Relaxed structures: P63/mmc Cr2AlC(0001) on R-3c InF3(01-12)

4 cells of Cr2AlC(0001) on 1 of InF3(01-12), with [1-100] along [2-1-10]; the film is strained by +3.9% and +1.7% in the plane and −2.3% along its normal. The learned potential PET-MAD placed the film on the substrate, for up to three pairs of terminations. DFT then relaxed up to 6 Å on each side of the interface, with the rest of the substrate held and the rest of the film rigid, and the same atoms of each slab alone.

The interface (8 Al, 8 C, 16 Cr, 30 F and 10 In atoms), relaxed in r2SCAN+rVV10:
72
Lattice="5.0827 0 0 0 5.7461 0 0 0 43.2" pbc="T T F"
F 1.65 5.462 6.681
F 4.266 0.676 7.941
F 3.549 3.515 7.852
In 2.543 5.303 8.405
In 5.052 2.406 8.653
F 1.706 1.412 9.06
F 0.923 4.131 9.131
F 3.249 5.039 10.372
F 4.193 2.148 10.496
F 0.872 0.093 11.73
F 1.653 2.966 11.735
In 0 1.875 12.336
In 2.541 4.748 12.336
F 3.409 0.795 12.935
F 4.215 3.668 12.935
F 0.805 1.563 14.228
F 1.736 4.436 14.228
F 3.409 2.33 15.52
F 4.215 5.204 15.52
In 0 1.25 16.12
In 2.541 4.123 16.12
F 1.673 0.17 16.72
F 0.868 3.043 16.72
F 4.277 0.938 18.012
F 3.347 3.811 18.012
F 1.673 1.705 19.305
F 0.868 4.579 19.305
In 2.53 3.501 19.847
In 0.021 0.612 19.926
F 3.402 5.289 20.387
F 4.075 2.308 20.687
F 1.016 0.546 21.832
F 1.871 3.327 21.868
F 4.63 4.005 22.494
F 3.667 0.628 22.782
In 3.329 2.579 23.072
In 0.363 5.524 23.699
F 2.62 4.056 24.593
F 2.35 1.477 24.704
F 4.925 2.54 24.654
Al 2.507 1.234 26.45
Al 5.046 2.634 26.43
Al 2.541 4.1 26.395
Al 0.021 5.516 26.403
Cr 0.842 1.21 28.291
Cr 3.385 2.657 28.279
Cr 0.852 4.084 28.274
Cr 3.393 5.525 28.265
C 4.233 1.216 29.342
C 1.695 2.65 29.342
C 4.238 4.088 29.338
C 1.697 5.522 29.34
Cr 2.549 1.212 30.367
Cr 0.004 2.652 30.369
Cr 2.549 4.09 30.365
Cr 0.004 5.521 30.368
Al 0.859 1.213 32.427
Al 3.4 2.65 32.427
Al 0.859 4.086 32.427
Al 3.4 5.523 32.427
Cr 2.549 1.219 34.497
Cr 0.007 2.655 34.497
Cr 2.549 4.092 34.497
Cr 0.007 5.528 34.497
C 4.237 1.218 35.565
C 1.696 2.655 35.565
C 4.237 4.091 35.565
C 1.696 5.527 35.565
Cr 0.843 1.216 36.514
Cr 3.384 2.653 36.514
Cr 0.843 4.089 36.514
Cr 3.384 5.526 36.514

The strained slab of P63/mmc Cr2AlC(0001) alone (8 Al, 8 C and 16 Cr atoms), relaxed in r2SCAN+rVV10:
32
Lattice="5.0827 0 0 0 5.7461 0 0 0 24" pbc="T T F"
Al 2.512 1.202 6.917
Al 5.053 2.65 6.917
Al 2.512 4.075 6.917
Al 5.053 5.523 6.917
Cr 0.826 1.209 8.963
Cr 3.368 2.643 8.963
Cr 0.826 4.082 8.963
Cr 3.368 5.516 8.963
C 4.217 1.208 9.999
C 1.676 2.644 9.999
C 4.217 4.081 9.999
C 1.676 5.517 9.999
Cr 2.525 1.207 11.04
Cr 5.066 2.645 11.04
Cr 2.525 4.08 11.04
Cr 5.066 5.518 11.04
Al 0.84 1.207 13.09
Al 3.382 2.643 13.09
Al 0.84 4.08 13.09
Al 3.382 5.516 13.09
Cr 2.53 1.212 15.16
Cr 5.071 2.648 15.16
Cr 2.53 4.085 15.16
Cr 5.071 5.522 15.16
C 4.219 1.211 16.228
C 1.677 2.648 16.228
C 4.219 4.084 16.228
C 1.677 5.521 16.228
Cr 0.824 1.209 17.177
Cr 3.365 2.646 17.177
Cr 0.824 4.082 17.177
Cr 3.365 5.519 17.177

The interface (8 Al, 8 C, 16 Cr, 30 F and 10 In atoms), relaxed in r2SCAN+rVV10:
72
Lattice="5.0827 0 0 0 5.7461 0 0 0 43.2" pbc="T T F"
F 1.65 5.462 6.571
F 3.549 3.515 7.742
F 4.266 0.676 7.831
In 2.543 5.303 8.295
In 5.052 2.406 8.543
F 1.706 1.412 8.95
F 0.923 4.131 9.021
F 3.249 5.039 10.262
F 4.193 2.148 10.386
F 0.872 0.093 11.62
F 1.653 2.966 11.625
In 0 1.875 12.226
In 2.541 4.748 12.226
F 3.409 0.795 12.825
F 4.215 3.668 12.825
F 0.805 1.563 14.118
F 1.736 4.436 14.118
F 3.409 2.33 15.41
F 4.215 5.204 15.41
In 0 1.25 16.01
In 2.541 4.123 16.01
F 1.673 0.17 16.61
F 0.868 3.043 16.61
F 4.277 0.938 17.902
F 3.347 3.811 17.902
F 1.673 1.705 19.195
F 0.868 4.579 19.195
In 2.533 3.502 19.726
In 0.032 0.61 19.864
F 3.367 5.324 20.2
F 4.181 2.405 20.387
F 1.75 3.197 21.639
F 0.966 0.379 21.773
F 4.405 4.105 22.37
F 3.693 0.857 22.468
In 3.126 2.688 23.049
In 0.097 5.594 23.694
F 2.259 4.119 24.346
F 2.115 1.417 24.416
F 4.756 2.597 24.432
Cr 2.236 1.268 26.33
Cr 4.796 2.689 26.338
Cr 2.248 4.149 26.31
Cr 4.826 5.571 26.362
C 0.567 1.268 27.309
C 3.1 2.705 27.269
C 0.57 4.126 27.292
C 3.106 5.576 27.264
Cr 3.939 1.267 28.349
Cr 3.938 4.132 28.345
Cr 1.416 2.704 28.35
Cr 1.422 5.57 28.356
Al 2.271 1.263 30.404
Al 4.811 2.701 30.398
Al 2.275 4.135 30.405
Al 4.813 5.571 30.397
Cr 3.953 1.262 32.447
Cr 1.412 2.699 32.447
Cr 3.953 4.135 32.447
Cr 1.412 5.572 32.447
C 0.562 1.262 33.5
C 3.103 2.699 33.5
C 0.562 4.135 33.5
C 3.103 5.572 33.5
Cr 2.252 1.262 34.523
Cr 4.793 2.699 34.523
Cr 2.252 4.135 34.523
Cr 4.793 5.572 34.523
Al 3.94 1.269 36.653
Al 1.398 2.705 36.653
Al 3.94 4.142 36.653
Al 1.398 5.578 36.653

The strained slab of P63/mmc Cr2AlC(0001) alone (8 Al, 8 C and 16 Cr atoms), relaxed in r2SCAN+rVV10:
32
Lattice="5.0827 0 0 0 5.7461 0 0 0 24" pbc="T T F"
Cr 2.23 1.25 6.835
Cr 4.771 2.686 6.835
Cr 2.23 4.123 6.835
Cr 4.771 5.559 6.835
C 0.537 1.25 7.8
C 3.079 2.686 7.8
C 0.537 4.123 7.8
C 3.079 5.559 7.8
Cr 3.922 1.25 8.862
Cr 1.38 2.686 8.862
Cr 3.922 4.123 8.862
Cr 1.38 5.559 8.862
Al 2.244 1.249 10.922
Al 4.786 2.686 10.922
Al 2.244 4.122 10.922
Al 4.786 5.559 10.922
Cr 3.926 1.248 12.973
Cr 1.385 2.685 12.973
Cr 3.926 4.121 12.973
Cr 1.385 5.558 12.973
C 0.535 1.248 14.026
C 3.077 2.685 14.026
C 0.535 4.122 14.026
C 3.077 5.558 14.026
Cr 2.225 1.248 15.049
Cr 4.767 2.685 15.049
Cr 2.225 4.121 15.049
Cr 4.767 5.558 15.049
Al 3.913 1.255 17.179
Al 1.372 2.691 17.179
Al 3.913 4.128 17.179
Al 1.372 5.564 17.179
